Relaxed structures from a DFT study of NO adsorbed on hydroxylated bixbyite Y2O3(111), with 3.1 bridging OH per nm²

They can include metastable forms and reference structures, such as a clean host or a free molecule. Learned potentials proposed many of the starting structures, and made any amorphous part.

A slab (H12NO79Y48, net moment 1 μB), relaxed in r2SCAN+rVV10 with the first 49 atoms held:
140
Lattice="14.9658 0 0 -7.4829 12.9608 0 0 0 28" pbc="T T F"
H -1.825 3.313 5.002
H 5.525 9.718 5.001
H -3.696 12.884 5
H 0.259 6.599 5.153
H -1.896 9.438 5.152
H 1.629 9.884 5.155
O -1.912 3.443 5.949
O 5.454 9.578 5.948
O -3.539 12.895 5.947
O 0.044 6.606 6.089
O -1.782 9.615 6.089
O 1.737 9.692 6.09
O 3.625 6.319 6.573
O -3.821 6.657 6.573
O 0.195 12.936 6.573
O 10.947 0.073 6.771
O 9.253 3.142 6.771
O 2.075 3.438 6.77
O 5.58 3.372 6.772
O 7.615 6.438 6.772
O 9.425 9.44 6.77
Y -1.958 5.545 7.085
Y 3.656 8.487 7.086
Y -1.699 11.879 7.085
Y 3.739 2.058 7.239
Y 7.326 2.067 7.162
Y 11.31 2.204 7.24
Y 9.509 5.306 7.162
Y 5.612 5.577 7.162
Y 7.397 8.688 7.24
Y 1.765 5.472 7.426
Y -0.001 8.637 7.362
Y -3.624 8.691 7.426
Y 1.857 11.748 7.427
Y 0.221 2.395 7.503
Y -5.519 11.567 7.505
Y 5.295 11.95 7.504
O 1.839 0.818 7.775
O 13.335 1.179 7.775
O 7.274 10.954 7.776
O 5.481 0.798 8.087
O 11.531 4.343 8.086
O -0.264 4.528 8.118
O 5.435 7.81 8.087
O 3.69 10.464 8.118
O -3.429 10.92 8.118
O -1.657 7.545 8.301
O 1.773 7.75 8.301
O -0.12 10.617 8.302
O 7.57 2.318 9.306
O 5.705 5.242 9.309
O 9.174 5.398 9.309
O 11.026 1.927 9.476
O 3.64 2.444 9.475
O 7.781 8.582 9.478
O 2.05 5.158 9.643
O -4.036 8.606 9.644
O 1.992 12.151 9.643
O 0.229 2.148 9.732
O -5.739 11.684 9.734
O 5.5 12.076 9.735
Y 2.101 0.948 10.109
Y 13.093 1.342 10.111
Y 7.255 10.667 10.094
Y 5.617 1.341 10.188
Y 10.994 4.189 10.188
Y 5.838 7.415 10.192
Y 0.009 4.326 10.324
Y -3.74 10.789 10.322
Y 3.717 10.796 10.332
Y 7.484 4.316 10.362
Y 9.128 1.217 10.484
Y 3.974 4.44 10.483
Y 1.889 7.303 10.548
Y 9.35 7.295 10.49
Y -2.094 7.682 10.54
Y 0.216 10.939 10.529
O -0.213 6.488 10.919
O 1.953 9.53 10.905
O -1.758 9.906 10.914
O 4.022 0.022 11.006
O 12.931 3.469 11.005
O 5.498 9.461 11.013
O 7.185 0.065 11.185
O 11.322 6.19 11.189
O 3.957 6.693 11.206
O 5.784 3.227 11.392
O 9.274 3.392 11.392
O 7.392 6.333 11.394
O 13.183 0.856 12.347
O 1.64 1.105 12.347
O 7.61 10.986 12.352
O 0.275 4.113 12.524
O -4.056 10.658 12.527
O 9.537 0.827 12.575
O 3.426 4.263 12.585
O 9.485 7.838 12.59
O 3.775 11.095 12.559
O 1.679 7.463 12.838
O 0.177 10.653 12.847
O -1.826 7.804 12.859
Y -1.761 3.159 13.21
Y -0.182 6.24 13.163
Y 2.101 9.696 13.197
Y 5.708 9.923 13.171
Y -1.984 10.011 13.155
Y -3.869 12.9 13.214
Y 0.001 0.014 13.294
Y 3.615 6.323 13.448
Y -3.728 6.574 13.423
Y 0.08 12.915 13.432
Y 9.359 3.053 13.543
Y 5.457 3.307 13.545
Y 7.637 6.567 13.543
Y 11.304 0.142 13.58
Y 1.936 3.063 13.581
Y 9.198 9.718 13.583
O 7.351 2.192 13.918
O -2.057 5.196 13.865
O 9.39 5.265 13.918
O 5.705 5.474 13.913
O 4.11 8.556 13.924
O -1.954 12.148 13.868
O 3.805 1.96 14.096
O 11.355 2.312 14.086
O 7.282 8.682 14.075
O -0.055 2.026 14.564
O 5.758 11.906 14.559
O -5.698 11.981 14.56
O 1.813 5.18 14.665
O -3.895 8.731 14.696
O 1.986 12.051 14.674
N 3.393 8.108 15.225
O 2.416 8.892 15.429
H -0.285 2.052 15.497
H 5.847 11.681 15.489
H -5.573 12.175 15.493
H 1.796 5.439 15.59
H -3.726 8.742 15.642
H 1.953 11.667 15.555

A slab (H12NO79Y48, net moment 1 μB), relaxed in r2SCAN+rVV10 with the first 49 atoms held:
140
Lattice="14.9658 0 0 -7.4829 12.9608 0 0 0 28" pbc="T T F"
H -1.825 3.313 5.002
H 5.525 9.718 5.001
H -3.696 12.884 5
H 0.259 6.599 5.153
H -1.896 9.438 5.152
H 1.629 9.884 5.155
O -1.912 3.443 5.949
O 5.454 9.578 5.948
O -3.539 12.895 5.947
O 0.044 6.606 6.089
O -1.782 9.615 6.089
O 1.737 9.692 6.09
O 3.625 6.319 6.573
O -3.821 6.657 6.573
O 0.195 12.936 6.573
O 10.947 0.073 6.771
O 9.253 3.142 6.771
O 2.075 3.438 6.77
O 5.58 3.372 6.772
O 7.615 6.438 6.772
O 9.425 9.44 6.77
Y -1.958 5.545 7.085
Y 3.656 8.487 7.086
Y -1.699 11.879 7.085
Y 3.739 2.058 7.239
Y 7.326 2.067 7.162
Y 11.31 2.204 7.24
Y 9.509 5.306 7.162
Y 5.612 5.577 7.162
Y 7.397 8.688 7.24
Y 1.765 5.472 7.426
Y -0.001 8.637 7.362
Y -3.624 8.691 7.426
Y 1.857 11.748 7.427
Y 0.221 2.395 7.503
Y -5.519 11.567 7.505
Y 5.295 11.95 7.504
O 1.839 0.818 7.775
O 13.335 1.179 7.775
O 7.274 10.954 7.776
O 5.481 0.798 8.087
O 11.531 4.343 8.086
O -0.264 4.528 8.118
O 5.435 7.81 8.087
O 3.69 10.464 8.118
O -3.429 10.92 8.118
O -1.657 7.545 8.301
O 1.773 7.75 8.301
O -0.12 10.617 8.302
O 7.569 2.315 9.309
O 5.699 5.242 9.31
O 9.171 5.395 9.309
O 11.023 1.925 9.477
O 3.64 2.446 9.479
O 7.782 8.581 9.477
O 2.046 5.158 9.645
O -4.037 8.605 9.644
O 1.989 12.15 9.643
O 0.228 2.147 9.731
O -5.735 11.684 9.732
O 5.505 12.081 9.731
Y 2.101 0.946 10.11
Y 13.093 1.343 10.11
Y 7.256 10.664 10.102
Y 5.614 1.344 10.189
Y 10.99 4.188 10.188
Y 5.834 7.419 10.192
Y 0.003 4.322 10.322
Y -3.741 10.789 10.323
Y 3.732 10.802 10.321
Y 7.48 4.318 10.362
Y 9.127 1.215 10.488
Y 3.97 4.447 10.496
Y 1.88 7.295 10.542
Y 9.346 7.294 10.488
Y -2.099 7.68 10.54
Y 0.221 10.936 10.534
O -0.218 6.485 10.917
O 1.971 9.525 10.913
O -1.753 9.904 10.911
O 4.025 0.021 11.008
O 12.927 3.468 11.005
O 5.495 9.464 11.001
O 7.183 0.061 11.189
O 11.318 6.187 11.188
O 3.943 6.703 11.198
O 5.781 3.231 11.396
O 9.271 3.389 11.393
O 7.388 6.332 11.394
O 13.181 0.86 12.347
O 1.641 1.103 12.346
O 7.621 10.982 12.347
O 0.267 4.107 12.519
O -4.05 10.657 12.529
O 3.777 11.129 12.528
O 9.531 0.822 12.587
O 3.429 4.289 12.599
O 9.48 7.837 12.587
O 1.646 7.476 12.863
O -1.834 7.8 12.859
O 0.192 10.645 12.851
Y 2.164 9.671 13.149
Y -1.977 10.009 13.15
Y -1.764 3.153 13.211
Y -0.196 6.227 13.161
Y 5.66 9.883 13.189
Y -3.867 12.901 13.215
Y 0.001 0.002 13.288
Y -3.737 6.574 13.424
Y 0.08 12.905 13.424
Y 9.352 3.051 13.545
Y 5.449 3.325 13.549
Y 3.628 6.402 13.457
Y 7.637 6.571 13.545
Y 11.316 0.143 13.572
Y 1.939 3.073 13.572
Y 9.185 9.721 13.576
O 7.346 2.187 13.925
O -2.065 5.19 13.87
O 9.387 5.263 13.921
O 5.704 5.493 13.925
O 4.042 8.591 13.86
O -1.951 12.144 13.874
O 3.806 1.965 14.094
O 11.35 2.309 14.093
O 7.281 8.678 14.087
O -0.054 2.025 14.56
O 5.749 11.901 14.559
O -5.699 11.982 14.56
O 1.782 5.191 14.664
O -3.904 8.722 14.699
O 2.027 11.953 14.688
H -0.283 2.046 15.493
H 5.852 11.682 15.488
H -5.574 12.176 15.493
H 1.75 5.385 15.604
H -3.75 8.733 15.647
H 1.961 11.808 15.636
N 3.414 7.68 15.727
O 4.044 8.083 16.619

A slab (H12NO79Y48, net moment 1 μB), relaxed in r2SCAN+rVV10 with the first 49 atoms held:
140
Lattice="14.9658 0 0 -7.4829 12.9608 0 0 0 28" pbc="T T F"
H -1.825 3.313 5.002
H 5.525 9.718 5.001
H -3.696 12.884 5
H 0.259 6.599 5.153
H -1.896 9.438 5.152
H 1.629 9.884 5.155
O -1.912 3.443 5.949
O 5.454 9.578 5.948
O -3.539 12.895 5.947
O 0.044 6.606 6.089
O -1.782 9.615 6.089
O 1.737 9.692 6.09
O 3.625 6.319 6.573
O -3.821 6.657 6.573
O 0.195 12.936 6.573
O 10.947 0.073 6.771
O 9.253 3.142 6.771
O 2.075 3.438 6.77
O 5.58 3.372 6.772
O 7.615 6.438 6.772
O 9.425 9.44 6.77
Y -1.958 5.545 7.085
Y 3.656 8.487 7.086
Y -1.699 11.879 7.085
Y 3.739 2.058 7.239
Y 7.326 2.067 7.162
Y 11.31 2.204 7.24
Y 9.509 5.306 7.162
Y 5.612 5.577 7.162
Y 7.397 8.688 7.24
Y 1.765 5.472 7.426
Y -0.001 8.637 7.362
Y -3.624 8.691 7.426
Y 1.857 11.748 7.427
Y 0.221 2.395 7.503
Y -5.519 11.567 7.505
Y 5.295 11.95 7.504
O 1.839 0.818 7.775
O 13.335 1.179 7.775
O 7.274 10.954 7.776
O 5.481 0.798 8.087
O 11.531 4.343 8.086
O -0.264 4.528 8.118
O 5.435 7.81 8.087
O 3.69 10.464 8.118
O -3.429 10.92 8.118
O -1.657 7.545 8.301
O 1.773 7.75 8.301
O -0.12 10.617 8.302
O 7.566 2.322 9.312
O 5.691 5.24 9.324
O 9.165 5.393 9.311
O 11.021 1.927 9.476
O 3.64 2.453 9.488
O 7.78 8.577 9.477
O -4.034 8.605 9.639
O 1.99 12.154 9.64
O 0.225 2.146 9.727
O 2.05 5.155 9.651
O -5.734 11.682 9.731
O 5.508 12.081 9.73
Y 2.098 0.949 10.109
Y 13.092 1.343 10.107
Y 7.254 10.663 10.11
Y 5.611 1.348 10.189
Y 10.988 4.187 10.188
Y 5.827 7.417 10.198
Y 0.002 4.323 10.317
Y -3.738 10.79 10.316
Y 3.737 10.802 10.319
Y 7.472 4.315 10.378
Y 9.126 1.216 10.489
Y 3.969 4.451 10.542
Y 1.872 7.301 10.532
Y 9.354 7.297 10.469
Y -2.089 7.68 10.536
Y 0.223 10.938 10.529
O -0.217 6.482 10.911
O 1.974 9.531 10.905
O -1.751 9.903 10.906
O 4.023 0.019 11
O 12.923 3.466 11.002
O 5.495 9.459 11.007
O 7.185 0.063 11.185
O 11.325 6.191 11.18
O 3.928 6.704 11.209
O 5.779 3.221 11.424
O 9.27 3.391 11.402
O 7.395 6.34 11.408
O 13.179 0.863 12.345
O 1.633 1.108 12.343
O 7.629 10.984 12.345
O 0.271 4.087 12.502
O -4.044 10.653 12.52
O 3.788 11.144 12.518
O 9.535 0.824 12.588
O 9.499 7.849 12.578
O 3.456 4.304 12.67
O 0.187 10.649 12.843
O 1.615 7.501 12.855
O -1.824 7.802 12.859
Y 2.179 9.698 13.149
Y -1.97 10.011 13.144
Y -1.762 3.142 13.205
Y -0.199 6.209 13.174
Y 5.628 9.85 13.214
Y -3.881 12.883 13.2
Y 7.478 12.959 13.284
Y -3.696 6.58 13.418
Y 0.087 12.889 13.418
Y 9.361 3.043 13.55
Y 3.508 6.476 13.479
Y 7.783 6.635 13.522
Y 11.323 0.141 13.571
Y 1.928 3.086 13.585
Y 5.439 3.218 13.6
Y 9.19 9.753 13.573
O 5.814 5.521 13.819
O 7.356 2.158 13.935
O -2.063 5.18 13.86
O 9.446 5.266 13.921
O 3.996 8.595 13.856
O -1.954 12.149 13.86
O 3.78 1.923 14.092
O 11.353 2.306 14.094
O 7.311 8.691 14.099
O -0.058 2.019 14.561
O 1.578 5.25 14.624
O 5.745 11.893 14.558
O -5.701 11.978 14.559
O -3.901 8.728 14.693
O 2.034 11.927 14.675
N 5.406 5.062 15.256
H -0.289 2.053 15.493
H 5.854 11.688 15.49
H -5.568 12.188 15.487
H 1.755 5.383 15.559
O 4.341 5.664 15.58
H -3.747 8.741 15.642
H 1.97 11.789 15.624

A slab (H12NO79Y48, net moment 1 μB), relaxed in r2SCAN+rVV10 with the first 49 atoms held:
140
Lattice="14.9658 0 0 -7.4829 12.9608 0 0 0 28" pbc="T T F"
H -1.825 3.313 5.002
H 5.525 9.718 5.001
H -3.696 12.884 5
H 0.259 6.599 5.153
H -1.896 9.438 5.152
H 1.629 9.884 5.155
O -1.912 3.443 5.949
O 5.454 9.578 5.948
O -3.539 12.895 5.947
O 0.044 6.606 6.089
O -1.782 9.615 6.089
O 1.737 9.692 6.09
O 3.625 6.319 6.573
O -3.821 6.657 6.573
O 0.195 12.936 6.573
O 10.947 0.073 6.771
O 9.253 3.142 6.771
O 2.075 3.438 6.77
O 5.58 3.372 6.772
O 7.615 6.438 6.772
O 9.425 9.44 6.77
Y -1.958 5.545 7.085
Y 3.656 8.487 7.086
Y -1.699 11.879 7.085
Y 3.739 2.058 7.239
Y 7.326 2.067 7.162
Y 11.31 2.204 7.24
Y 9.509 5.306 7.162
Y 5.612 5.577 7.162
Y 7.397 8.688 7.24
Y 1.765 5.472 7.426
Y -0.001 8.637 7.362
Y -3.624 8.691 7.426
Y 1.857 11.748 7.427
Y 0.221 2.395 7.503
Y -5.519 11.567 7.505
Y 5.295 11.95 7.504
O 1.839 0.818 7.775
O 13.335 1.179 7.775
O 7.274 10.954 7.776
O 5.481 0.798 8.087
O 11.531 4.343 8.086
O -0.264 4.528 8.118
O 5.435 7.81 8.087
O 3.69 10.464 8.118
O -3.429 10.92 8.118
O -1.657 7.545 8.301
O 1.773 7.75 8.301
O -0.12 10.617 8.302
O 7.573 2.321 9.311
O 5.712 5.243 9.312
O 9.178 5.405 9.323
O 11.021 1.93 9.479
O 3.643 2.447 9.477
O 7.789 8.576 9.49
O 2.051 5.154 9.639
O 1.985 12.149 9.638
O 0.228 2.145 9.73
O -4.041 8.602 9.652
O -5.735 11.688 9.728
O 5.5 12.082 9.73
Y 2.102 0.946 10.108
Y 13.092 1.341 10.109
Y 7.255 10.665 10.108
Y 5.616 1.346 10.189
Y 10.995 4.198 10.196
Y 5.852 7.42 10.194
Y 0.007 4.318 10.319
Y -3.742 10.79 10.319
Y 3.728 10.799 10.312
Y 7.485 4.33 10.38
Y 9.126 1.209 10.472
Y 3.976 4.444 10.49
Y 1.882 7.293 10.528
Y 9.35 7.291 10.54
Y -2.09 7.686 10.527
Y 0.213 10.928 10.536
O -0.211 6.479 10.903
O 1.966 9.521 10.903
O -1.76 9.905 10.913
O 4.026 0.026 11.005
O 12.929 3.468 11.009
O 5.484 9.465 10.991
O 7.183 0.055 11.185
O 11.332 6.201 11.201
O 3.949 6.702 11.185
O 5.786 3.232 11.402
O 9.276 3.386 11.412
O 7.391 6.334 11.432
O 13.185 0.857 12.344
O 1.645 1.11 12.348
O 7.63 10.994 12.336
O 0.28 4.101 12.517
O -4.074 10.667 12.513
O 3.756 11.138 12.514
O 9.533 0.81 12.581
O 3.432 4.287 12.589
O 9.487 7.809 12.665
O 1.648 7.469 12.841
O -1.79 7.804 12.849
O 0.184 10.636 12.859
Y -0.167 6.218 13.147
Y 2.169 9.657 13.141
Y -1.759 3.154 13.214
Y 5.606 9.884 13.187
Y -2.002 10.017 13.17
Y -3.877 12.906 13.208
Y 0.005 -0.001 13.284
Y 3.643 6.438 13.418
Y -3.624 6.658 13.45
Y 0.064 12.871 13.421
Y 9.352 2.903 13.523
Y 11.335 0.121 13.573
Y 1.949 3.078 13.572
Y 5.443 3.331 13.55
Y 7.558 6.652 13.635
Y 9.185 9.733 13.588
O 7.329 2.15 13.924
O -2.029 5.196 13.861
O 9.419 5.162 13.862
O 5.677 5.508 13.937
O 4.011 8.579 13.857
O -1.964 12.144 13.869
O 3.81 1.969 14.093
O 11.363 2.277 14.1
O 7.24 8.736 14.054
O -0.049 2.034 14.559
O -3.749 8.877 14.642
O 5.741 11.906 14.556
O -5.701 11.988 14.564
O 1.832 5.231 14.674
O 2.025 11.973 14.694
N 9.817 5.811 15.223
H -0.284 2.041 15.491
H 5.854 11.676 15.482
H -5.566 12.18 15.496
H 1.746 5.356 15.623
O 8.829 6.485 15.643
H -3.692 8.771 15.596
H 1.96 11.833 15.642

A slab (H12NO79Y48, net moment 1 μB), relaxed in r2SCAN+rVV10 with the first 49 atoms held:
140
Lattice="14.9658 0 0 -7.4829 12.9608 0 0 0 28" pbc="T T F"
H -1.825 3.313 5.002
H 5.525 9.718 5.001
H -3.696 12.884 5
H 0.259 6.599 5.153
H -1.896 9.438 5.152
H 1.629 9.884 5.155
O -1.912 3.443 5.949
O 5.454 9.578 5.948
O -3.539 12.895 5.947
O 0.044 6.606 6.089
O -1.782 9.615 6.089
O 1.737 9.692 6.09
O 3.625 6.319 6.573
O -3.821 6.657 6.573
O 0.195 12.936 6.573
O 10.947 0.073 6.771
O 9.253 3.142 6.771
O 2.075 3.438 6.77
O 5.58 3.372 6.772
O 7.615 6.438 6.772
O 9.425 9.44 6.77
Y -1.958 5.545 7.085
Y 3.656 8.487 7.086
Y -1.699 11.879 7.085
Y 3.739 2.058 7.239
Y 7.326 2.067 7.162
Y 11.31 2.204 7.24
Y 9.509 5.306 7.162
Y 5.612 5.577 7.162
Y 7.397 8.688 7.24
Y 1.765 5.472 7.426
Y -0.001 8.637 7.362
Y -3.624 8.691 7.426
Y 1.857 11.748 7.427
Y 0.221 2.395 7.503
Y -5.519 11.567 7.505
Y 5.295 11.95 7.504
O 1.839 0.818 7.775
O 13.335 1.179 7.775
O 7.274 10.954 7.776
O 5.481 0.798 8.087
O 11.531 4.343 8.086
O -0.264 4.528 8.118
O 5.435 7.81 8.087
O 3.69 10.464 8.118
O -3.429 10.92 8.118
O -1.657 7.545 8.301
O 1.773 7.75 8.301
O -0.12 10.617 8.302
O 7.568 2.31 9.307
O 5.707 5.242 9.305
O 9.171 5.4 9.305
O 11.025 1.925 9.475
O 3.644 2.438 9.473
O 7.778 8.585 9.479
O 2.047 5.148 9.637
O -4.036 8.613 9.646
O 1.985 12.14 9.643
O 0.229 2.148 9.732
O -5.735 11.683 9.735
O 5.498 12.08 9.736
Y 2.1 0.945 10.111
Y 13.093 1.345 10.113
Y 7.251 10.665 10.112
Y 5.62 1.333 10.191
Y 10.991 4.19 10.187
Y 5.837 7.422 10.19
Y 0.004 4.321 10.325
Y -3.734 10.796 10.326
Y 3.73 10.807 10.334
Y 7.483 4.318 10.359
Y 9.129 1.214 10.478
Y 3.978 4.433 10.476
Y 1.879 7.271 10.523
Y 9.344 7.298 10.488
Y -2.106 7.69 10.537
Y 0.22 10.928 10.527
O -0.226 6.487 10.902
O 1.956 9.509 10.906
O -1.743 9.919 10.944
O 4.022 0.024 11.007
O 12.934 3.476 11.002
O 5.483 9.464 11.013
O 7.189 0.035 11.197
O 11.307 6.188 11.181
O 3.95 6.69 11.177
O 5.787 3.223 11.385
O 9.271 3.397 11.387
O 7.389 6.334 11.392
O 13.188 0.873 12.346
O 1.638 1.108 12.348
O 7.613 10.981 12.353
O 0.276 4.138 12.535
O -4.07 10.665 12.527
O 9.534 0.845 12.56
O 3.439 4.268 12.57
O 9.475 7.845 12.589
O 3.751 11.121 12.566
O 1.663 7.412 12.83
O -1.864 7.792 12.814
O 0.219 10.618 12.964
Y -0.224 6.256 13.143
Y 2.223 9.555 13.135
Y -1.755 3.163 13.21
Y 5.634 9.863 13.221
Y -2.052 9.994 13.209
Y -3.874 12.91 13.212
Y 14.959 0.004 13.289
Y 3.669 6.39 13.42
Y -3.741 6.575 13.412
Y 9.357 3.061 13.54
Y 5.445 3.323 13.537
Y 7.641 6.574 13.543
Y 0.087 12.959 13.463
Y 11.297 0.171 13.588
Y 1.951 3.084 13.575
Y 9.165 9.732 13.577
O -1.952 12.149 13.85
O 7.34 2.207 13.912
O -2.067 5.202 13.87
O 9.388 5.269 13.92
O 5.718 5.483 13.919
O 4.047 8.53 13.86
O 3.807 1.965 14.098
O 11.358 2.342 14.07
O 7.282 8.675 14.103
O -0.048 2.035 14.562
O 5.741 11.908 14.564
O -5.701 11.986 14.563
O 1.943 5.187 14.718
O -3.869 8.765 14.664
O 1.983 12.383 14.814
N 0.423 9.85 14.889
O -0.553 9.246 15.194
H -0.279 2.052 15.495
H 5.845 11.715 15.5
H -5.576 12.182 15.495
H -3.657 8.776 15.601
H 1.853 5.322 15.664
H 1.888 12.01 15.693
